Relaxed structures: amorphous Al42Te58 oxide

A learned potential made each cell by melting and quenching, and DFT then relaxed it at 0 K.

A cell of the glass, with its volume free (Al16O66Te21), relaxed in r2SCAN+rVV10:
103
Lattice="11.3163 0 0 0 11.3163 0 0 0 11.3163" pbc="T T T"
Te 2.493 11.038 0.017
O 5.7 6.917 0.478
O 9.175 11.017 0.494
Al 9.309 6.861 0.663
O 1.59 9.474 0.79
Te 8.246 1.271 0.859
O 4.721 3.002 0.874
Te 5.514 4.944 0.991
O 11.014 3.608 1.306
Te 3.193 7.363 1.303
O 3.694 5.465 1.421
O 8.557 8.418 1.535
O 3.378 0.198 1.664
O 7.965 5.975 1.733
O 1.42 6.915 1.656
Te 1.417 3.361 2.03
O 10.373 6.273 2.045
O 5.993 0.643 2.108
Al 5.112 2.174 2.378
O 1.149 1.54 2.478
Te 5.249 10.285 2.485
Te 7.147 7.725 2.593
Te 11.175 10.247 2.671
O 3.851 7.73 3.043
O 6.218 3.209 3.192
Al 0.361 6.948 3.152
Al 2.587 0.67 3.289
O 6.877 9.673 3.295
O 1.657 10.37 3.345
O 3.616 2.205 3.379
Te 9.221 5.402 3.37
O 11.064 8.579 3.461
O 0.932 4.045 3.71
O 8.34 7.093 3.99
O 4.341 11.029 4.009
O 10.377 11.113 4.15
O 8.442 2.094 4.33
O 1.774 6.728 4.263
O 3.45 4.898 4.415
O 10.657 6.051 4.48
Al 3.729 6.751 4.579
Al 6.971 3.054 4.822
Al 3.886 3.215 4.823
O 5.509 6.907 4.816
O 7.456 4.802 5.008
O 2.074 0.647 5.105
Te 10.132 1.732 5.067
Te 1.693 5.147 5.411
O 5.352 2.659 5.549
Te 1.491 10.162 5.63
Al 4.534 10.773 5.798
O 3.253 9.534 5.913
O 2.619 3.044 6.028
O 6.147 10.175 5.968
Te 6.73 6.205 6.068
O 3.064 6.458 6.29
O 8.581 8.687 6.263
O 9.628 0.705 6.544
O 9.958 3.323 6.455
Al 2.406 1.418 6.812
O 7.291 2.645 6.767
Te 10.248 7.651 6.774
O 4.132 0.823 6.878
O 5.483 5.125 6.895
Te 7.608 10.078 7.144
Al 5.495 2.127 7.283
O 1.434 11.158 7.276
O 0.82 6.719 7.538
O 11.009 9.295 7.456
Te 8.829 2.729 7.869
O 9.434 6.943 8.241
Te 2.5 7.351 8.242
O 6.348 0.89 8.313
O 1.654 2.023 8.321
O 6.646 8.912 8.268
O 4.813 3.241 8.548
O 8.381 4.437 8.458
Te 10.805 10.804 8.649
Al 5.183 5.071 8.654
Te 1.582 3.774 8.924
O 3.601 5.943 8.883
O 6.612 6.197 9.055
Al 8.443 5.977 9.349
O 9.224 9.996 9.363
O 11.227 3.537 9.708
O 0.705 10.002 9.818
Te 5.673 11.314 9.85
O 1.678 7.35 10.035
Te 6.185 7.956 10.097
O 4.257 1.192 10.26
Al 4.328 2.969 10.353
O 8.08 7.527 10.443
O 2.594 3.43 10.456
O 5.248 4.568 10.467
O 3.83 9.934 10.718
O 9.431 5.438 10.815
Al 0.674 8.53 10.845
O 6.874 1.186 10.853
O 9.096 2.495 11.036
Al 10.202 3.867 11.082
Al 8.771 9.341 11.066
O 6.92 9.571 11.089
O 10.335 8.244 11.275

A cell of the glass, with its volume free (Al14O63Te21), relaxed in r2SCAN+rVV10:
98
Lattice="11.252 0 0 0 11.252 0 0 0 11.252" pbc="T T T"
O 2.9 4.039 0.187
Te 8.172 9.394 0.294
O 7.06 5.356 0.53
O 0.038 6.657 0.536
O 7.687 1.297 0.569
Te 1.801 1.975 0.708
Te 5.648 1.343 0.849
Te 9.526 6.167 0.843
O 0.968 0.235 1.093
O 9.772 9.911 1.114
Te 8.993 2.572 1.215
O 3.496 1.371 1.304
Te 2.646 9.423 1.327
Te 2.681 5.488 1.44
O 3.627 7.83 1.413
O 5.877 2.989 1.76
Al 6.042 4.728 1.826
O 10.957 3.963 1.903
O 4.457 5.392 1.984
Al 10.743 11.095 1.973
O 7.566 8.269 2.181
O 0.988 8.643 2.23
O 9.82 1.31 2.263
O 2.201 4.114 2.921
O 5.236 9.712 3.031
Te 5.962 7.97 3.118
O 6.849 5.163 3.336
O 5.675 1.016 3.387
Te 0.412 3.981 3.619
O 10.943 10.583 3.632
O 0.927 2.125 3.974
Te 4.38 2.282 3.951
O 9.196 3.726 3.982
Te 0.4 8.827 4.013
O 1.414 6.767 4.207
Al 5.014 10.819 4.412
Te 8.319 5.257 4.511
O 1.996 9.62 4.574
O 3.635 0.738 4.77
O 6.769 8.073 4.829
Te 8.28 0.361 5.048
O 5.377 2.886 5.406
O 6.579 10.774 5.369
O 3.867 6.284 5.463
Te 0.881 1.179 5.685
O 4.518 9.543 5.68
O 10.312 1.696 5.891
O 7.475 4.592 6.04
Te 1.802 6.244 5.962
O 9.139 10.327 6.033
Al 2.834 9.361 6.103
Al 6.158 9.063 6.211
O 7.901 1.721 6.405
O 10.937 6.513 6.372
Al 6.722 3.055 6.512
O 1.658 2.534 6.728
O 2.05 7.922 6.698
Te 4.895 5.757 6.952
O 2.347 10.656 7.196
O 5.75 7.458 7.257
Al 9.523 1.93 7.502
O 7.169 9.392 7.622
Al 8.925 9.82 7.797
O 8.949 7.852 7.86
O 5.986 3.161 8.066
O 3.465 5.94 8.142
Te 10.199 6.417 8.097
O 10.792 9.998 8.093
O 9.212 3.402 8.343
O 8.976 0.478 8.418
O 4.365 0.665 8.445
O 11.232 1.533 8.387
Al 7.163 7.742 8.441
Al 1.507 2.677 8.601
O 4.036 9.111 8.572
O 3.229 3.323 8.788
Al 4.689 2.328 8.889
O 7.323 5.998 8.861
Te 3.026 10.725 8.947
O 0.26 7.367 9
O 0.635 4.073 9.221
Te 10.536 11.226 9.47
Al 10.267 3.672 9.7
Al 3.276 4.875 9.725
O 8.933 9.79 9.814
Te 6.845 4.567 9.962
O 5.056 5.103 10.039
O 6.419 8.351 9.985
O 1.907 1.569 10.115
Te 4.553 8.181 10.236
O 5.368 2.269 10.508
O 2.487 6.281 10.529
Al 1.081 7.319 10.53
O 9.475 5.013 10.618
O 10.09 2.362 10.933
O 1.736 8.916 10.964
O 8.837 7.617 11.072
O 4.308 9.875 11.063

A cell of the glass, with its volume free (Al16O66Te21), relaxed in r2SCAN+rVV10:
103
Lattice="11.5363 0 0 0 11.5363 0 0 0 11.5363" pbc="T T T"
O 10.021 2.065 0.235
Te 10.678 3.828 0.169
O 11.078 11.041 0.166
O 1.934 6.629 0.252
O 5.913 9.077 0.391
O 3.45 11.232 0.501
O 6.307 4.987 0.556
Te 4.512 5.421 0.772
Te 1.189 8.21 0.972
Te 2.09 1.186 1.144
Te 7.835 1.393 1.106
O 9.86 8.69 1.104
O 3.635 2.28 1.331
O 6.175 0.489 1.377
O 0.94 2.812 1.681
Te 9.97 6.724 1.751
Te 10.287 10.433 1.762
O 10.43 4.617 1.917
Al 5.918 8.195 1.908
O 4.85 6.827 1.972
O 2.669 8.582 1.993
O 0.245 7.094 2.276
O 0.367 9.937 2.522
O 7.438 7.841 2.677
Al 5.677 11.153 2.836
O 5.08 9.466 2.875
Al 4.231 2.344 2.975
O 5.667 3.279 3.236
Te 1.115 3.75 3.398
O 4.347 0.636 3.486
Al 3.526 8.833 3.483
O 7.216 11.188 3.672
O 2.767 2.853 3.837
O 7.051 5.554 4.061
O 9.757 0.53 4.156
O 9.177 9.196 4.187
O 0.052 2.623 4.372
Te 7.972 7.429 4.409
O 3.235 7.463 4.507
O 8.076 2.848 4.553
O 2.946 10.078 4.562
O 1.286 0.284 4.806
Al 3.134 0.286 4.776
Te 6.548 3.911 4.815
Te 8.544 10.833 4.959
Te 3.545 5.735 5.099
Al 11.169 1.05 5.183
O 6.523 8.338 5.17
O 1.806 5.16 5.289
Te 0.909 9.914 5.309
O 10.979 10.915 6.117
O 3.725 1.041 6.153
Al 8.747 2.565 6.204
O 10.398 2 6.548
O 7.8 1.157 6.737
O 8.157 4.038 6.862
O 3.958 6.322 6.85
O 7.271 6.7 7.044
O 1.749 9.736 6.967
O 4.083 3.632 7.151
Al 3.187 2.12 7.332
Te 6.271 8.298 7.297
O 7.731 9.436 7.419
O 1.461 1.889 7.784
Al 8.267 5.459 7.798
O 9.976 5.985 7.865
Te 0.168 5.202 7.984
Al 11.187 2.007 8.14
Te 9.983 9 8.321
Te 4.542 5.009 8.361
Te 7.679 0.484 8.492
Al 1.69 9.286 8.645
O 6.236 1.763 8.743
O 11.027 3.647 8.809
O 3.542 1.606 9.012
O 2.814 5.022 9.048
O 9.107 1.536 9.139
O 0.085 8.918 9.203
O 2.7 8.054 9.272
O 6.177 8.146 9.335
O 9.49 10.529 9.271
O 11.502 0.814 9.4
Al 1.772 0.94 9.391
O 7.662 5.323 9.437
O 0.625 6.122 9.508
O 9.029 7.815 9.484
O 2.344 10.727 9.534
O 5.18 11.023 9.828
O 5.287 3.714 9.966
Al 2.41 6.507 10.048
Te 5.027 1.733 10.227
Al 10.081 0.441 10.465
Al 8.856 6.266 10.504
Al 7.072 4.163 10.729
O 4.248 6.341 10.706
Te 7.358 8.852 10.658
Te 3.885 9.991 10.692
O 1.842 1.762 10.961
O 7.08 2.43 11.248
O 8.894 4.502 11.258
O 8.451 0.087 11.435
O 10.389 6.49 11.48
O 7.711 7.212 11.523

A cell of the glass, with its volume free (Al14O63Te21), relaxed in r2SCAN+rVV10:
98
Lattice="11.2315 0 0 0 11.2315 0 0 0 11.2315" pbc="T T T"
O 7.674 9.875 0.016
O 5.31 3.939 0.13
Te 0.427 2.665 0.258
Te 8.906 0.104 0.353
O 0.866 0.98 0.736
O 9.766 2.448 0.676
O 9.128 5.152 0.827
Te 1.326 8.553 0.784
Te 3.26 5.586 0.987
O 2.999 7.571 1.125
O 0.117 7.357 1.542
O 7.908 0.648 1.806
Te 3.725 0.975 1.846
O 5.387 1.824 1.771
O 3.355 3.523 1.831
Al 5.463 3.625 1.995
O 4.823 5.59 2.142
O 7.45 3.641 2.212
O 1.604 9.771 2.176
O 1.932 5.453 2.352
O 7.401 6.55 2.432
O 4.516 10.603 2.398
Al 8.47 5.224 2.596
Al 8.075 2.078 2.795
O 0.804 3.004 3.047
Al 0.525 6.344 3.023
O 5.509 8.387 3.048
O 10.214 9.791 3.039
O 10.169 5.573 3.242
Al 5.877 6.681 3.202
O 3.233 1.664 3.628
Te 2.521 3.576 3.615
Al 0.666 9.817 3.723
O 9.528 1.6 3.764
O 5.209 3.629 3.812
Te 8.845 8.805 3.81
O 0.948 7.92 3.861
Te 4.474 9.554 4.082
O 0.747 0.387 4.174
O 7.172 1.809 4.299
Al 11.157 2.121 4.381
O 8.16 5 4.53
O 7.877 10.321 4.456
O 1.147 5.672 4.758
O 5.846 6.209 4.914
O 5.393 11.014 4.908
Al 8.521 0.738 5.015
Te 5.549 2.421 5.208
O 3.43 7.226 5.268
O 10.288 3.416 5.382
Te 9.894 5.211 5.368
O 9.807 8.452 5.393
O 1.402 9.685 5.422
Te 1.603 7.361 5.597
O 5.668 8.753 5.644
Te 1.971 0.395 5.743
O 1.271 2.205 5.685
Al 6.679 10.174 5.922
O 9.891 0.042 5.952
Al 6.955 5.235 5.989
Al 5.012 7.214 6.241
O 6.508 3.55 6.328
O 3.741 4.058 6.298
O 7.347 0.598 6.464
O 8.553 5.191 6.965
O 7.897 9.341 6.999
Te 9.709 9.8 7.109
O 6.126 6.261 7.326
O 1.157 0.116 7.55
Te 2.462 3.973 7.58
O 4.308 8.186 7.707
O 2.321 5.997 7.817
O 11.009 5.284 7.934
O 3.205 1.786 8.036
Te 7.719 1.071 8.39
Al 9.28 5.177 8.585
O 9.224 11.157 8.564
Te 0.688 6.705 8.778
O 6.413 11.001 8.774
Al 6.506 6.482 9.01
Te 2.075 0.792 9.169
O 3.652 4.229 9.186
O 9.741 6.766 9.403
O 0.775 2.163 9.532
O 7.637 5.261 9.536
Te 3.822 7.978 9.469
O 7.332 8.046 9.523
O 9.661 3.775 9.636
Te 4.812 2.894 9.873
Al 6.54 9.648 9.903
O 5.013 6.619 9.964
O 4.832 9.381 10.196
O 7.901 1.226 10.426
O 1.227 6.135 10.439
O 3.471 1.841 10.645
O 10.222 9.039 10.609
Te 8.934 7.753 10.848
Te 8.352 3.822 10.999

A cell of the glass, with its volume free (Al16O66Te21), relaxed in r2SCAN+rVV10:
103
Lattice="11.4117 0 0 0 11.4117 0 0 0 11.4117" pbc="T T T"
Te 6.555 7.725 0.084
O 1.624 1.777 0.193
O 4.832 10.978 0.192
O 6.843 1.06 0.506
Al 8.976 9.529 0.513
Te 5.735 2.686 0.62
O 2.638 6.704 0.732
O 7.629 4.635 0.869
O 8.489 7.851 0.962
Al 6.383 10.591 0.993
Te 9.471 4.759 1.201
O 10.713 9.724 1.182
Te 0.888 7.045 1.257
O 4.155 2.104 1.441
Al 2.627 1.251 1.529
O 5.791 8.883 1.514
O 8.158 10.647 1.602
O 5.229 4.856 1.653
O 2.566 10.927 1.67
Te 3.514 5.142 2.331
Te 7.902 1.136 2.443
O 6.596 2.731 2.434
O 0.723 5.642 2.416
O 9.775 3.381 2.475
Al 6.911 5.09 2.508
O 6.649 6.842 2.56
O 1.349 8.603 2.632
O 6.23 0.087 2.721
O 8.751 5.658 2.809
Al 8.413 7.463 2.821
O 10.239 7.773 2.87
Al 5.324 7.943 3.025
Al 2.65 9.85 3.022
Te 0.286 2.877 3.052
O 3.865 6.84 3.058
O 1.961 1.639 3.2
Te 10.995 9.408 3.224
O 4.328 9.485 3.372
O 10.667 1.335 3.619
O 7.843 8.824 3.828
Al 5.216 10.9 3.988
O 3.949 4.259 4.072
O 6.723 4.663 4.241
O 8.087 1.095 4.478
O 1.899 10.477 4.49
O 4.106 0.532 4.758
Al 2.356 0.849 4.826
O 0.489 3.682 4.76
O 5.619 7.637 4.846
Te 5.469 3.492 4.973
O 0.142 8.647 5.073
O 9.254 6.986 5.314
Al 6.986 8.712 5.302
Te 9.83 0.872 5.377
O 6.004 10.26 5.478
Te 4.059 6.775 5.735
O 0.694 1.126 5.768
O 2.784 2.372 5.904
O 3.275 8.489 5.9
Te 9.159 5.232 5.989
Al 1.624 9.277 5.988
O 9.836 2.424 6.345
Al 10.712 7.599 6.321
Te 1.086 2.812 6.542
O 5.387 4.537 6.513
O 7.543 8.36 6.868
Te 4.722 10.756 6.923
O 10.687 5.822 6.965
O 1.009 7.774 7.082
O 1.758 10.5 7.19
O 2.644 5.543 7.252
O 5.108 6.918 7.316
O 5.859 0.81 7.449
O 7.961 5.456 7.421
O 10.105 8.872 7.425
O 8.209 10.91 7.848
Al 6.333 5.73 8.023
O 5.496 9.565 8.124
Te 8.483 9.065 8.299
Te 1.735 6.656 8.423
O 1.794 1.65 8.608
Te 4.445 3.194 8.7
Al 1.802 11.285 8.692
O 3.126 7.824 8.844
Al 4.953 7.992 8.79
O 7.926 2.142 8.852
Te 6.967 0.604 9.093
O 5.608 4.571 9.164
O 6.479 7.112 9.255
O 3.381 10.834 9.418
O 10.531 1.269 9.476
Te 9.935 3.078 9.456
O 5.286 1.882 9.814
O 0.31 3.725 9.831
O 3.179 3.649 10.025
Al 1.696 2.666 10.096
O 0.815 10.662 10.051
O 4.822 8.492 10.526
O 9.543 10.396 10.454
O 7.229 9.473 10.991
Te 3.496 9.847 11.022
Te 10.933 0.107 11.069
O 9.482 3.067 11.281

A cell of the glass, with its volume free (Al16O66Te21), relaxed in r2SCAN+rVV10:
103
Lattice="11.4571 0 0 0 11.4571 0 0 0 11.4571" pbc="T T T"
Te 4.544 6.968 0.059
O 11.442 7.339 0.136
O 4.123 11.139 0.058
O 5.401 8.592 0.339
O 9.892 10.518 0.293
O 6.47 1.644 0.527
O 1.54 0.755 0.735
Te 9.834 3.865 0.839
O 8.419 8.142 0.913
O 8.522 5.108 1.119
Al 7.607 6.59 1.168
Al 3.191 0.435 1.307
Te 5.755 2.522 1.939
O 11.124 4.444 2.008
Al 10.226 10.713 2.056
O 10.93 9.094 2.437
O 4.294 1.288 2.497
O 11.074 0.557 2.749
O 3.94 8.264 2.653
O 2.798 10.789 2.702
O 7.081 6.606 2.821
O 8.623 10.611 2.798
O 6.97 1.96 3.283
O 9.795 6.309 3.345
Te 6.007 8.759 3.375
Te 2.406 8.869 3.509
Al 10.757 4.739 3.786
Te 9.914 8.171 3.756
O 5.51 10.616 3.774
Te 2.149 3.848 3.904
O 1.18 5.492 3.9
Al 3.946 11.385 3.942
Al 7.989 5.669 4.028
O 0.186 3.111 4.144
O 9.03 4.14 4.054
O 3.985 4.801 4.11
Al 11.021 1.437 4.211
Al 7.968 2.786 4.535
O 6.684 4.34 4.478
Te 8.021 11.085 4.524
O 9.315 1.565 4.695
O 5.298 7.762 4.819
O 11.425 7.878 4.78
O 7.397 9.221 4.751
O 3.323 9.818 4.943
O 3.454 1.171 5.121
O 2.538 7.46 5.12
O 9.75 10.363 5.271
Al 0.938 6.57 5.416
Te 5.121 4.235 5.546
O 7.925 6.645 5.473
O 0.668 0.817 5.566
O 10.958 5.228 5.636
O 2.26 3.632 5.759
Al 3.87 8.366 5.971
O 7.266 2.49 6.231
Al 6.482 7.245 6.316
Te 2.199 1.395 6.519
O 5.36 5.783 6.544
Te 10.333 3.836 6.846
O 0.382 9.578 6.847
O 7.796 11.265 6.922
O 5.334 8.41 7.065
Te 10.288 10.581 7.125
Te 6.471 1.065 7.186
O 0.928 6.762 7.208
O 2.75 11.173 7.397
Te 9.272 7.061 7.527
O 9.074 4.934 7.646
O 2.988 8.449 7.658
Al 1.247 8.412 7.826
O 7.466 7.223 7.92
O 9.333 9.209 7.93
O 0.348 4.074 8.064
Te 1.986 5.082 8.259
O 5.354 3.444 8.442
O 9.621 2.183 8.583
Al 4.507 8.394 8.579
O 6.934 1.236 9.034
O 4.181 1.224 9.092
O 9.845 6.882 9.339
O 4.854 9.937 9.342
Te 3.072 11.205 9.348
O 2.566 3.592 9.358
O 0.726 8.922 9.439
O 1.437 1.077 9.493
Te 6.309 4.775 9.475
O 4.592 6.958 9.602
O 1.334 5.988 9.73
Al 4.18 2.889 9.814
Te 8.459 1.877 9.966
O 7.779 3.653 10.164
Al 11.123 6.184 10.294
O 5.046 4.201 10.752
O 10.644 4.576 10.791
Te 8.686 9.313 10.931
Te 1.468 2.222 10.996
Al 5.46 10.157 11.019
O 7.2 10.453 11.076
O 2.781 8.182 11.172
Te 1.052 8.844 11.288
O 3.326 2.33 11.399
O 6.413 6.289 11.378
